Relaxed structures from a DFT study of Hf on Si's site paired with one Si vacancy in HfSi2 (Cmcm)

They can include metastable forms and reference structures, such as a clean host or a free molecule. Learned potentials proposed many of the starting structures, and made any amorphous part.

A periodic cell (Hf37Si70), relaxed in r2SCAN:
107
Lattice="10.9682 0 0 -5.4841 7.2948 10.9243 5.4841 -7.2948 10.9243" pbc="T T T"
Hf 3.769 1.308 2.606
Si 1.829 -0.764 2.74
Si 5.523 -0.806 2.724
Si 9.159 -0.753 2.73
Hf -0.002 1.546 2.734
Hf 7.334 1.523 2.717
Si 5.488 0.793 4.543
Si 1.911 0.907 4.478
Hf 3.659 -1.543 4.552
Hf 7.33 -1.543 4.553
Hf 10.972 -1.542 4.552
Si 9.159 0.787 4.551
Si 1.836 -0.699 6.331
Si 5.454 3.638 6.331
Si 1.893 3.708 6.346
Si 3.653 -3.639 6.374
Si 7.309 -3.645 6.374
Si 10.972 -3.639 6.378
Si 5.487 -0.755 6.364
Si 9.146 -0.763 6.372
Hf 3.665 1.543 6.384
Hf 7.325 1.534 6.37
Hf 0.005 1.554 6.369
Si -1.799 3.644 6.362
Si 5.474 -3.633 8.189
Si 9.136 -3.636 8.202
Si 12.794 -3.631 8.197
Hf 3.65 -1.523 8.181
Hf 7.311 -1.539 8.19
Hf 10.974 -1.532 8.188
Si 1.831 0.788 8.19
Si 5.489 0.778 8.195
Si 9.15 0.774 8.192
Si 7.285 3.636 8.157
Si 0.01 3.651 8.166
Si 3.654 3.655 8.178
Hf 9.147 -5.771 10.005
Hf 5.482 -5.749 10.004
Hf 12.819 -5.744 9.993
Si 7.314 -3.655 10.03
Si 10.958 -3.651 10.04
Si 1.818 -0.774 10.015
Si 5.479 -0.778 10.012
Si 9.137 -0.789 10.017
Hf -0.006 1.532 10.019
Hf 3.657 1.539 10.017
Hf 7.319 1.522 10.026
Si -1.826 3.63 10.01
Si 1.833 3.636 10.005
Si 5.495 3.633 10.018
Si -3.666 6.521 10.023
Si 0.009 6.492 9.997
Si 3.662 6.529 10.011
Si 3.683 -3.636 10.05
Si 11.045 -6.564 11.78
Si 7.303 -6.503 11.83
Si 14.641 -6.515 11.826
Si 12.767 -3.645 11.845
Hf 10.963 -1.554 11.838
Hf 3.643 -1.534 11.837
Hf 7.303 -1.544 11.823
Si 1.822 0.763 11.835
Si 5.481 0.755 11.843
Si -0.004 3.639 11.828
Si 3.659 3.645 11.833
Si 7.315 3.639 11.833
Hf -1.818 5.743 11.825
Hf 1.849 5.739 11.826
Hf 5.487 5.748 11.837
Si 9.076 -3.707 11.862
Si 5.514 -3.639 11.877
Si 9.133 0.698 11.877
Si 10.939 -3.72 13.715
Si 3.671 -3.647 13.659
Si 9.058 -0.913 13.729
Si 1.808 -0.786 13.656
Si 5.48 -0.793 13.664
Hf -0.003 1.542 13.655
Hf 3.638 1.543 13.654
Hf 7.309 1.543 13.655
Si -1.824 3.645 13.653
Si 1.83 3.637 13.655
Si 5.481 3.64 13.657
Hf 8.222 -3.65 14.567
Si 5.509 -3.575 15.417
Si 12.78 -3.648 15.472
Hf 3.633 -1.523 15.49
Hf 10.971 -1.546 15.473
Si 1.809 0.753 15.477
Si 5.445 0.805 15.483
Si 9.139 0.762 15.466
Si 7.308 3.65 15.478
Si 0.003 3.654 15.474
Si 3.654 3.657 15.476
Hf 7.198 -1.309 15.601
Si 1.811 -0.779 17.305
Si 9.149 -0.791 17.301
Hf -0.003 1.546 17.294
Hf 3.635 1.556 17.305
Hf 7.302 1.552 17.306
Si 5.406 -0.731 17.351
Hf 3.633 -1.552 19.138
Hf 7.305 -1.524 19.126
Hf 10.97 -1.546 19.128
Si 1.822 0.766 19.12
Si 5.475 0.802 19.134
Si 9.149 0.773 19.108

A periodic cell (Hf37Si70), relaxed in r2SCAN:
107
Lattice="10.9682 0 0 -5.4841 7.2948 10.9243 5.4841 -7.2948 10.9243" pbc="T T T"
Si 1.831 -0.491 2.624
Si 5.5 -0.515 2.574
Si 9.136 -0.772 2.759
Hf 7.329 1.53 2.785
Hf -0.139 1.516 2.913
Hf 3.768 1.527 2.926
Hf 3.668 -1.504 4.509
Hf 7.287 -1.545 4.534
Hf 10.986 -1.512 4.545
Si 5.533 0.704 4.605
Si 1.827 0.771 4.614
Si 9.083 0.759 4.625
Si 7.31 -3.658 6.333
Si 3.647 -3.63 6.323
Si 10.978 -3.633 6.333
Si 1.839 -0.779 6.386
Si 5.487 -0.8 6.403
Si 9.126 -0.812 6.383
Hf -0.014 1.54 6.414
Hf 3.676 1.542 6.409
Hf 7.303 1.55 6.424
Si 1.826 3.638 6.408
Si -1.837 3.665 6.417
Si 5.494 3.663 6.408
Si 9.163 -3.638 8.149
Si 5.462 -3.642 8.152
Si 12.797 -3.644 8.162
Hf 7.31 -1.561 8.199
Hf 3.652 -1.535 8.193
Hf 10.975 -1.529 8.189
Si 1.83 0.782 8.21
Si 5.487 0.756 8.222
Si 9.133 0.753 8.212
Si -0.01 3.664 8.217
Si 3.661 3.671 8.211
Si 7.319 3.682 8.221
Hf 5.345 -5.779 9.828
Hf 9.253 -5.768 9.815
Si 7.317 -3.711 9.895
Hf 12.813 -5.766 9.956
Si 3.628 -3.658 9.987
Si 10.993 -3.673 9.99
Si 1.827 -0.766 10.023
Si 5.492 -0.794 10.029
Si 9.135 -0.799 10.023
Hf -0.01 1.535 10.022
Hf 3.666 1.549 10.023
Hf 7.313 1.543 10.024
Si -1.827 3.676 10.03
Si 1.816 3.652 10.026
Si 5.494 3.673 10.03
Si 3.652 6.523 9.982
Si 0.016 6.779 10.166
Si 14.591 -6.558 11.833
Hf 7.306 -5.66 11.833
Si 9.274 -3.76 11.832
Si 5.391 -3.707 11.832
Si 12.772 -3.699 11.832
Hf 7.316 -1.657 11.832
Hf 3.656 -1.57 11.832
Hf 10.968 -1.568 11.832
Si 1.828 0.788 11.832
Si 5.493 0.756 11.832
Si 9.132 0.757 11.832
Si -0.014 3.68 11.832
Si 3.663 3.682 11.832
Si 7.318 3.694 11.832
Hf -1.851 5.793 11.832
Hf 1.844 5.752 11.833
Hf 5.481 5.809 11.832
Si 1.827 -0.765 13.641
Si 5.492 -0.794 13.636
Si 9.135 -0.799 13.641
Hf -0.01 1.535 13.642
Hf 3.665 1.549 13.642
Hf 7.313 1.543 13.641
Si -1.827 3.676 13.634
Si 1.816 3.652 13.639
Si 5.494 3.673 13.635
Si 3.628 -3.657 13.677
Si 10.993 -3.673 13.675
Si 7.317 -3.711 13.77
Si 5.487 0.756 15.442
Si -0.01 3.664 15.448
Si 7.319 3.681 15.444
Si 5.462 -3.641 15.513
Si 9.163 -3.637 15.516
Si 12.797 -3.643 15.502
Hf 7.31 -1.561 15.466
Hf 3.652 -1.535 15.472
Hf 10.975 -1.529 15.476
Si 1.83 0.782 15.454
Si 9.133 0.752 15.452
Si 3.661 3.671 15.454
Hf 7.303 1.55 17.241
Si 1.839 -0.779 17.279
Si 5.487 -0.799 17.261
Si 9.125 -0.811 17.281
Hf -0.014 1.539 17.25
Hf 3.676 1.542 17.256
Si 9.083 0.758 19.041
Hf 7.287 -1.545 19.131
Hf 10.986 -1.511 19.12
Si 5.533 0.704 19.06
Si 1.827 0.771 19.051
Hf 3.668 -1.504 19.156
Si 1.831 -0.491 21.041

A periodic cell (Hf37Si70), relaxed in r2SCAN:
107
Lattice="10.9682 0 0 -5.4841 7.2948 10.9243 5.4841 -7.2948 10.9243" pbc="T T T"
Si 1.834 -0.516 2.632
Si 9.137 -0.77 2.739
Hf 7.325 1.524 2.687
Si 5.514 -0.581 2.881
Hf -0.127 1.514 2.926
Hf 3.82 1.52 2.951
Hf 3.613 -1.53 4.532
Hf 10.979 -1.51 4.546
Hf 7.327 -1.56 4.558
Si 1.848 0.736 4.622
Si 9.029 0.744 4.605
Si 5.471 -0.477 6.169
Si 3.659 -3.626 6.337
Si 7.299 -3.649 6.348
Si 10.976 -3.632 6.339
Si 1.824 -0.781 6.41
Si 9.133 -0.792 6.397
Hf -0.023 1.537 6.402
Hf 3.638 1.548 6.437
Hf 7.309 1.545 6.442
Si -1.849 3.649 6.402
Si 1.827 3.631 6.397
Si 5.496 3.641 6.403
Si 5.468 -3.63 8.148
Si 9.152 -3.625 8.155
Si 12.805 -3.632 8.167
Hf 3.682 -1.519 8.166
Hf 7.28 -1.539 8.174
Hf 10.97 -1.532 8.2
Si 5.481 0.72 8.198
Si 1.824 0.8 8.214
Si 9.126 0.779 8.214
Si -0.011 3.657 8.203
Si 3.668 3.664 8.206
Si 7.31 3.67 8.211
Hf 5.365 -5.776 9.835
Hf 9.281 -5.773 9.836
Si 7.315 -3.697 9.913
Hf 12.8 -5.756 10.01
Si 3.645 -3.645 9.98
Si 10.991 -3.645 9.99
Si 1.842 -0.767 10.013
Si 5.491 -0.782 10.034
Si 9.12 -0.791 10.012
Hf -0.011 1.546 10.026
Hf 3.672 1.55 10.021
Hf 7.302 1.545 10.021
Si 1.827 3.65 10.03
Si -1.836 3.669 10.032
Si 5.494 3.672 10.027
Si 0.011 6.523 9.981
Si 3.646 6.522 10.005
Si 10.953 -6.587 11.832
Si 14.656 -6.53 11.831
Hf 7.329 -5.707 11.848
Si 5.411 -3.707 11.842
Si 12.8 -3.649 11.836
Hf 3.664 -1.56 11.832
Hf 7.313 -1.635 11.835
Hf 10.967 -1.55 11.827
Si 1.831 0.781 11.83
Si 5.492 0.764 11.84
Si 9.13 0.757 11.831
Si -0.01 3.67 11.838
Si 3.667 3.679 11.835
Si 7.319 3.689 11.834
Hf 5.491 5.8 11.833
Si 9.232 -3.713 11.861
Hf -1.803 5.8 11.858
Hf 1.809 5.767 11.852
Si 1.83 -0.764 13.643
Si 5.49 -0.786 13.649
Si 9.141 -0.791 13.645
Hf -0.007 1.534 13.645
Hf 3.666 1.549 13.643
Hf 7.313 1.542 13.64
Si 1.82 3.649 13.65
Si -1.826 3.667 13.643
Si 5.494 3.67 13.646
Si 3.631 -3.66 13.679
Si 10.997 -3.665 13.688
Si 7.331 -3.71 13.764
Si 7.313 3.676 15.449
Si 9.186 -3.656 15.526
Si 12.772 -3.686 15.502
Si 5.465 -3.634 15.514
Hf 7.314 -1.557 15.466
Hf 3.649 -1.541 15.474
Hf 10.979 -1.536 15.477
Si 1.83 0.79 15.456
Si 5.488 0.76 15.456
Si 9.138 0.761 15.454
Si -0.008 3.667 15.459
Si 3.66 3.67 15.461
Hf 7.314 1.555 17.245
Si 1.828 -0.775 17.273
Si 5.488 -0.801 17.274
Si 9.139 -0.805 17.276
Hf -0.009 1.533 17.264
Hf 3.667 1.545 17.263
Si 5.544 0.754 19.05
Hf 7.313 -1.559 19.109
Hf 3.644 -1.521 19.128
Hf 10.985 -1.51 19.129
Si 9.086 0.748 19.055
Si 1.835 0.762 19.063
Si 1.844 -0.514 21.042

A periodic cell (Hf37Si70), relaxed in r2SCAN:
107
Lattice="10.9682 0 0 -5.4841 7.2948 10.9243 5.4841 -7.2948 10.9243" pbc="T T T"
Si 5.501 -0.782 2.742
Si 9.123 -0.782 2.742
Hf 7.312 1.53 2.742
Si 1.828 -0.396 2.803
Hf -0.16 1.52 2.875
Hf 3.816 1.52 2.875
Hf 3.658 -1.518 4.544
Hf 10.966 -1.518 4.544
Hf 7.312 -1.555 4.566
Si 5.511 0.725 4.615
Si 9.113 0.725 4.615
Si 1.828 -0.462 6.175
Si 3.634 -3.624 6.34
Si 10.99 -3.624 6.34
Si 7.312 -3.659 6.353
Si 5.494 -0.804 6.406
Si 9.13 -0.804 6.406
Hf -0.036 1.538 6.427
Hf 3.692 1.538 6.427
Hf 7.312 1.544 6.422
Si 1.828 3.605 6.384
Si -1.837 3.654 6.403
Si 5.493 3.654 6.403
Si 5.456 -3.629 8.16
Si 9.168 -3.629 8.16
Si 12.796 -3.636 8.16
Hf 7.312 -1.559 8.211
Hf 3.618 -1.517 8.168
Hf 11.006 -1.517 8.168
Si 1.828 0.746 8.193
Si 5.488 0.777 8.216
Si 9.136 0.777 8.216
Si -0.008 3.662 8.2
Si 3.664 3.662 8.2
Si 7.312 3.673 8.211
Hf 5.351 -5.773 9.848
Hf 9.273 -5.773 9.848
Si 7.312 -3.704 9.936
Hf 12.796 -5.764 9.999
Si 3.634 -3.643 9.982
Si 10.99 -3.643 9.982
Si 1.828 -0.753 10.033
Si 5.474 -0.787 10.013
Si 9.15 -0.788 10.013
Hf 7.312 1.549 10.03
Hf -0.001 1.555 10.018
Hf 3.657 1.555 10.018
Si -1.839 3.679 10.035
Si 1.828 3.651 10.024
Si 5.494 3.679 10.035
Si -0.004 6.513 10.003
Si 3.66 6.513 10.003
Si 10.958 -6.546 11.831
Si 14.634 -6.546 11.831
Si 5.414 -3.702 11.841
Si 9.21 -3.702 11.841
Si 12.796 -3.652 11.837
Hf 3.654 -1.555 11.833
Hf 7.312 -1.614 11.827
Hf 10.97 -1.555 11.833
Si 1.828 0.792 11.839
Si 5.49 0.763 11.831
Si 9.134 0.763 11.831
Si -0.021 3.682 11.836
Si 3.676 3.682 11.836
Si 7.312 3.689 11.839
Hf 1.828 5.757 11.829
Hf 7.312 -5.748 11.858
Hf -1.86 5.816 11.86
Hf 5.516 5.816 11.86
Si 1.828 -0.758 13.648
Si 5.491 -0.785 13.643
Si 9.133 -0.785 13.643
Hf 7.312 1.538 13.643
Hf -0.01 1.551 13.644
Hf 3.666 1.551 13.644
Si -1.848 3.672 13.649
Si 5.504 3.672 13.649
Si 3.634 -3.653 13.671
Si 7.312 -3.723 13.746
Si 10.991 -3.653 13.671
Si 1.828 3.647 13.652
Si 5.486 -3.674 15.516
Si 9.138 -3.674 15.516
Si 12.796 -3.643 15.5
Hf 7.312 -1.564 15.464
Hf 3.653 -1.54 15.47
Hf 10.971 -1.54 15.47
Si 1.828 0.789 15.458
Si 5.489 0.765 15.455
Si 9.135 0.765 15.455
Si -0.013 3.667 15.464
Si 3.669 3.667 15.464
Si 7.312 3.679 15.456
Hf 7.312 1.542 17.247
Si 1.828 -0.771 17.269
Si 5.491 -0.805 17.274
Si 9.133 -0.805 17.274
Hf -0.013 1.545 17.265
Hf 3.669 1.545 17.265
Hf 7.312 -1.55 19.111
Hf 3.639 -1.513 19.122
Hf 10.985 -1.513 19.122
Si 5.54 0.75 19.057
Si 9.084 0.75 19.057
Si 1.828 0.771 19.06
Si 1.828 -0.512 21.025

A periodic cell (Hf37Si70), relaxed in r2SCAN:
107
Lattice="10.9682 0 0 -5.4841 7.2948 10.9243 5.4841 -7.2948 10.9243" pbc="T T T"
Si 5.5 0.503 1.066
Si 1.862 -0.497 2.633
Hf 7.336 1.538 2.734
Si 9.087 -0.761 2.754
Hf -0.14 1.508 2.918
Hf 3.784 1.514 2.883
Hf 10.976 -1.508 4.543
Si 5.541 0.502 4.453
Hf 7.326 -1.551 4.601
Hf 3.63 -1.503 4.568
Si 9.08 0.745 4.63
Si 1.823 0.765 4.612
Si 7.31 -3.659 6.349
Si 3.647 -3.628 6.331
Si 10.979 -3.631 6.336
Si 1.828 -0.785 6.396
Si 5.487 -0.765 6.397
Si 9.136 -0.821 6.4
Hf -0.014 1.541 6.407
Hf 3.695 1.529 6.38
Hf 7.284 1.536 6.403
Si 1.835 3.626 6.388
Si -1.846 3.652 6.402
Si 5.495 3.657 6.395
Si 5.461 -3.637 8.154
Si 9.166 -3.643 8.166
Si 12.796 -3.645 8.172
Hf 7.307 -1.562 8.204
Hf 3.654 -1.535 8.194
Hf 10.976 -1.534 8.204
Si 1.839 0.791 8.201
Si 5.487 0.761 8.227
Si 9.124 0.763 8.206
Si -0.01 3.659 8.203
Si 3.668 3.657 8.193
Si 7.311 3.669 8.205
Hf 5.349 -5.781 9.822
Hf 9.297 -5.786 9.867
Si 7.32 -3.71 9.903
Hf 12.786 -5.775 10.023
Si 3.63 -3.655 9.989
Si 10.995 -3.651 9.999
Si 5.491 -0.785 10.034
Si 9.134 -0.782 10.026
Si 1.829 -0.75 10.024
Hf -0.01 1.544 10.014
Hf 7.311 1.549 10.025
Hf 3.667 1.552 10.02
Si 1.829 3.649 10.023
Si -1.835 3.675 10.029
Si 5.495 3.677 10.026
Si 3.655 6.511 9.986
Si 0.018 6.558 9.998
Si 14.655 -6.548 11.823
Hf 7.29 -5.671 11.828
Si 5.388 -3.704 11.843
Si 9.241 -3.715 11.834
Si 12.79 -3.657 11.836
Hf 3.657 -1.559 11.832
Hf 7.314 -1.643 11.832
Hf 10.97 -1.549 11.834
Si 1.826 0.798 11.833
Si 5.492 0.77 11.838
Si 9.135 0.772 11.834
Si -0.011 3.702 11.837
Si 3.667 3.685 11.833
Si 7.317 3.697 11.834
Hf -1.845 5.808 11.813
Hf 1.851 5.763 11.795
Hf 5.486 5.807 11.842
Si 1.829 -0.756 13.642
Si 5.49 -0.782 13.642
Si 9.135 -0.787 13.64
Hf -0.01 1.557 13.646
Hf 3.663 1.56 13.645
Hf 7.313 1.554 13.642
Si -1.81 3.716 13.643
Si 1.799 3.695 13.645
Si 5.494 3.67 13.644
Si 3.631 -3.655 13.678
Si 10.994 -3.655 13.673
Si 7.318 -3.709 13.762
Si 5.488 0.765 15.448
Si 7.317 3.685 15.445
Si 5.463 -3.638 15.511
Si 9.172 -3.648 15.502
Si 12.786 -3.65 15.5
Hf 7.314 -1.56 15.464
Hf 3.649 -1.535 15.474
Hf 10.975 -1.527 15.467
Si 1.827 0.796 15.454
Si 9.138 0.766 15.45
Si -0.008 3.692 15.454
Si 3.66 3.673 15.463
Hf 7.31 1.555 17.238
Si 1.83 -0.766 17.271
Si 5.489 -0.796 17.269
Si 9.135 -0.799 17.27
Hf -0.013 1.536 17.266
Hf 3.671 1.544 17.262
Si 5.541 0.753 19.046
Hf 7.309 -1.561 19.106
Hf 3.647 -1.515 19.13
Hf 10.985 -1.515 19.112
Si 1.839 0.771 19.066
Si 9.072 0.752 19.053
Si 1.83 -0.511 21.035

A periodic cell (Hf37Si70), relaxed in r2SCAN:
107
Lattice="10.9682 0 0 -5.4841 7.2948 10.9243 5.4841 -7.2948 10.9243" pbc="T T T"
Si 1.813 -0.474 2.614
Si 5.491 -0.773 2.747
Si 9.143 -0.7 2.716
Hf 7.329 1.529 2.726
Hf 3.776 1.514 2.87
Hf -0.119 1.516 3.011
Hf 7.316 -1.554 4.545
Hf 3.633 -1.511 4.535
Hf 10.976 -1.51 4.541
Si 1.843 0.763 4.623
Si 5.535 0.763 4.598
Si 9.067 0.75 4.636
Si 7.314 -3.66 6.336
Si 3.634 -3.631 6.326
Si 10.971 -3.633 6.343
Si 1.823 -0.78 6.397
Si 5.489 -0.795 6.377
Si 9.131 -0.807 6.395
Hf -0.017 1.547 6.418
Hf 3.675 1.538 6.414
Hf 7.299 1.549 6.436
Si 1.83 3.635 6.408
Si -1.85 3.664 6.418
Si 5.487 3.662 6.401
Si 5.458 -3.617 8.135
Si 9.137 -3.648 8.187
Si 12.829 -3.646 8.207
Hf 7.311 -1.555 8.187
Hf 3.639 -1.522 8.176
Hf 10.968 -1.54 8.194
Si 5.487 0.722 8.232
Si 1.823 0.787 8.213
Si 9.13 0.758 8.219
Si -0.011 3.67 8.216
Si 3.67 3.661 8.209
Si 7.302 3.674 8.22
Hf 5.365 -5.779 9.733
Hf 9.26 -5.781 9.874
Si 7.256 -3.689 9.924
Hf 12.813 -5.766 10.018
Si 10.985 -3.663 9.991
Si 3.66 -3.637 10.007
Si 5.483 -0.883 10.048
Si 1.817 -0.769 10.015
Si 9.133 -0.8 10.021
Hf -0.015 1.549 10.024
Hf 3.668 1.537 10.024
Hf 7.302 1.534 10.029
Si 1.832 3.647 10.028
Si -1.845 3.671 10.032
Si 5.488 3.668 10.025
Si 0.007 6.522 9.997
Si 3.659 6.595 10.028
Si 10.978 -6.546 11.834
Si 14.794 -6.358 11.834
Hf 7.204 -5.586 11.834
Si 9.204 -3.704 11.834
Si 12.844 -3.65 11.834
Hf 7.353 -1.623 11.834
Hf 10.966 -1.575 11.834
Hf 3.598 -1.528 11.834
Si 5.488 0.724 11.834
Si 9.125 0.735 11.834
Si 1.826 0.76 11.834
Si -0.011 3.677 11.834
Si 3.667 3.669 11.834
Si 7.308 3.683 11.834
Hf -1.839 5.803 11.834
Hf 1.832 5.76 11.834
Hf 5.484 5.792 11.834
Si 5.483 -0.883 13.62
Si 9.133 -0.8 13.647
Hf -0.015 1.549 13.644
Hf 3.668 1.537 13.644
Hf 7.302 1.534 13.639
Si 1.832 3.647 13.64
Si -1.845 3.671 13.636
Si 5.488 3.668 13.643
Si 7.256 -3.688 13.744
Si 10.985 -3.663 13.677
Si 3.66 -3.637 13.661
Si 1.817 -0.769 13.653
Si 5.486 0.722 15.436
Si 9.13 0.758 15.449
Si 7.302 3.674 15.448
Si 5.458 -3.617 15.533
Si 9.137 -3.648 15.481
Si 12.829 -3.646 15.461
Hf 7.31 -1.555 15.481
Hf 3.639 -1.521 15.492
Hf 10.968 -1.54 15.474
Si 1.823 0.787 15.455
Si -0.011 3.67 15.452
Si 3.67 3.661 15.459
Hf 7.3 1.549 17.232
Si 1.823 -0.78 17.271
Si 5.489 -0.795 17.291
Si 9.131 -0.807 17.273
Hf -0.017 1.546 17.25
Hf 3.675 1.538 17.254
Si 1.843 0.763 19.045
Si 9.067 0.75 19.032
Hf 7.316 -1.554 19.123
Hf 3.633 -1.511 19.134
Hf 10.976 -1.51 19.127
Si 5.535 0.763 19.071
Si 1.813 -0.474 21.054

A periodic cell (Hf37Si70), relaxed in r2SCAN:
107
Lattice="10.9682 0 0 -5.4841 7.2948 10.9243 5.4841 -7.2948 10.9243" pbc="T T T"
Si 1.828 -0.452 2.621
Si 5.497 -0.759 2.748
Si 9.126 -0.759 2.748
Hf 7.312 1.543 2.737
Hf -0.197 1.518 2.895
Hf 3.852 1.518 2.895
Hf 3.633 -1.494 4.542
Hf 10.99 -1.494 4.542
Hf 7.312 -1.561 4.56
Si 5.553 0.753 4.62
Si 9.071 0.753 4.62
Si 1.828 0.881 4.557
Si 7.312 -3.667 6.344
Si 3.638 -3.63 6.337
Si 10.986 -3.63 6.337
Si 5.491 -0.805 6.393
Si 9.132 -0.805 6.393
Si 1.828 -0.719 6.375
Hf -0.016 1.537 6.41
Hf 3.671 1.537 6.409
Hf 7.312 1.554 6.434
Si 1.827 3.626 6.367
Si -1.807 3.666 6.369
Si 5.462 3.666 6.369
Si 5.459 -3.638 8.149
Si 9.165 -3.639 8.149
Si 12.796 -3.646 8.168
Hf 7.312 -1.562 8.201
Hf 3.641 -1.529 8.186
Hf 10.983 -1.529 8.186
Si 1.827 0.799 8.216
Si 5.488 0.758 8.216
Si 9.135 0.758 8.216
Si -0.015 3.659 8.217
Si 3.67 3.659 8.217
Si 7.312 3.673 8.223
Hf 5.35 -5.772 9.836
Hf 9.273 -5.772 9.836
Si 7.312 -3.703 9.902
Hf 12.796 -5.763 10.003
Si 3.652 -3.646 10.016
Si 10.972 -3.646 10.016
Si 1.828 -0.756 10.023
Si 5.481 -0.797 10.018
Si 9.143 -0.797 10.018
Hf -0.017 1.541 10.033
Hf 3.672 1.541 10.033
Hf 7.312 1.533 10.034
Si 1.827 3.638 10.025
Si -1.842 3.669 10.026
Si 5.497 3.669 10.026
Si 0.007 6.522 9.995
Si 3.648 6.522 9.995
Si 10.96 -6.543 11.827
Si 14.631 -6.543 11.827
Si 12.796 -3.645 11.83
Hf 3.646 -1.55 11.836
Hf 7.312 -1.625 11.777
Hf 10.977 -1.55 11.835
Si 1.828 0.792 11.833
Si -0.016 3.67 11.841
Si 3.671 3.67 11.841
Si 7.312 3.686 11.836
Hf -1.831 5.807 11.837
Hf 1.827 5.755 11.831
Hf 5.486 5.807 11.837
Hf 7.312 -5.586 11.862
Si 5.404 -3.69 11.888
Si 9.219 -3.69 11.887
Si 5.501 0.712 11.858
Si 9.123 0.712 11.858
Si 5.541 -0.905 13.646
Si 9.082 -0.905 13.646
Si 1.828 -0.748 13.648
Hf -0.013 1.549 13.646
Hf 3.668 1.549 13.646
Hf 7.312 1.548 13.641
Si 1.827 3.642 13.647
Si -1.839 3.676 13.645
Si 5.494 3.676 13.645
Si 3.635 -3.639 13.684
Si 10.989 -3.639 13.684
Si 5.497 0.712 15.432
Si 9.126 0.712 15.432
Si 7.312 3.68 15.448
Si 5.472 -3.635 15.5
Si 9.152 -3.635 15.5
Si 12.796 -3.634 15.519
Hf 7.312 -1.551 15.527
Hf 3.638 -1.521 15.482
Hf 10.985 -1.521 15.482
Si 1.827 0.793 15.462
Si -0.015 3.663 15.454
Si 3.67 3.663 15.454
Hf 7.312 1.546 17.232
Si 1.827 -0.771 17.277
Si 5.482 -0.804 17.289
Si 9.142 -0.804 17.289
Hf -0.022 1.541 17.253
Hf 3.678 1.541 17.253
Hf 7.312 -1.569 19.112
Hf 3.637 -1.51 19.139
Hf 10.986 -1.51 19.139
Si 1.828 0.771 19.056
Si 5.54 0.757 19.055
Si 9.084 0.757 19.055
Si 1.827 -0.467 21.065

A periodic cell (Hf37Si70), relaxed in r2SCAN:
107
Lattice="10.9682 0 0 -5.4841 7.2948 10.9243 5.4841 -7.2948 10.9243" pbc="T T T"
Si 1.825 -0.509 2.633
Si 5.491 -0.785 2.743
Si 9.135 -0.769 2.744
Hf 7.306 1.529 2.74
Hf -0.137 1.528 2.91
Hf 3.795 1.517 2.91
Hf 7.319 -1.557 4.548
Hf 3.636 -1.513 4.532
Hf 10.982 -1.514 4.541
Si 5.538 0.709 4.63
Si 1.826 0.767 4.609
Si 9.081 0.751 4.615
Si 10.978 -3.643 6.334
Si 7.3 -3.669 6.374
Si 3.673 -3.646 6.376
Si 5.487 -0.897 6.415
Si 1.825 -0.784 6.39
Si 9.139 -0.812 6.386
Hf -0.014 1.542 6.407
Hf 3.674 1.53 6.405
Hf 7.304 1.54 6.426
Si 1.831 3.635 6.396
Si -1.843 3.662 6.407
Si 5.493 3.66 6.403
Si 12.816 -3.652 8.162
Si 9.149 -3.646 8.151
Hf 7.359 -1.559 8.206
Hf 3.602 -1.538 8.204
Hf 10.976 -1.546 8.194
Si 5.487 0.717 8.213
Si 9.131 0.733 8.213
Si 1.829 0.764 8.209
Si -0.012 3.668 8.205
Si 3.665 3.661 8.204
Si 7.309 3.675 8.213
Hf 9.286 -5.781 9.841
Hf 5.345 -5.744 9.859
Si 7.295 -3.696 9.899
Hf 12.785 -5.771 10.015
Si 10.989 -3.655 9.998
Si 3.629 -3.634 9.993
Si 5.486 -0.868 10.007
Si 1.821 -0.76 10.03
Si 9.139 -0.792 10.03
Hf 3.669 1.541 10.02
Hf 7.307 1.538 10.023
Hf -0.011 1.551 10.019
Si 1.832 3.649 10.015
Si -1.842 3.674 10.017
Si 5.491 3.672 10.019
Si 0.006 6.518 9.995
Si 3.655 6.566 9.97
Si 10.95 -6.552 11.835
Si 14.648 -6.537 11.832
Hf 7.309 -5.705 11.837
Si 5.403 -3.682 11.816
Si 9.198 -3.694 11.796
Si 12.814 -3.653 11.807
Hf 7.318 -1.615 11.849
Hf 10.966 -1.556 11.838
Si 5.491 0.732 11.818
Si 1.823 0.798 11.832
Si 9.134 0.77 11.831
Si -0.015 3.684 11.829
Si 3.676 3.677 11.832
Si 7.304 3.69 11.832
Hf -1.839 5.807 11.823
Hf 1.837 5.766 11.822
Hf 5.484 5.809 11.825
Hf 3.645 -1.544 11.854
Si 1.823 -0.751 13.646
Si 5.487 -0.791 13.649
Si 9.135 -0.782 13.644
Hf 3.67 1.549 13.634
Hf 7.305 1.546 13.632
Hf -0.01 1.561 13.643
Si -1.843 3.676 13.635
Si 1.832 3.652 13.635
Si 5.493 3.676 13.642
Si 3.629 -3.645 13.687
Si 10.987 -3.645 13.681
Si 7.313 -3.697 13.755
Si 1.835 0.8 15.445
Si 5.487 0.76 15.448
Si 9.127 0.769 15.443
Si 5.463 -3.629 15.517
Si 9.164 -3.636 15.512
Si 12.789 -3.644 15.5
Hf 7.319 -1.554 15.47
Hf 3.64 -1.53 15.481
Hf 10.972 -1.526 15.478
Si -0.011 3.668 15.484
Si 3.64 3.658 15.492
Si 7.341 3.673 15.484
Hf -0.01 1.524 17.206
Hf 7.296 1.54 17.232
Si 5.489 -0.802 17.271
Si 9.138 -0.756 17.291
Si 1.819 -0.72 17.29
Hf 3.682 1.529 17.256
Si 9.114 0.858 19.04
Hf 7.313 -1.557 19.106
Hf 3.639 -1.512 19.121
Hf 10.983 -1.51 19.122
Si 5.543 0.745 19.053
Si 1.789 0.881 19.059
Si 1.815 -0.477 21.005
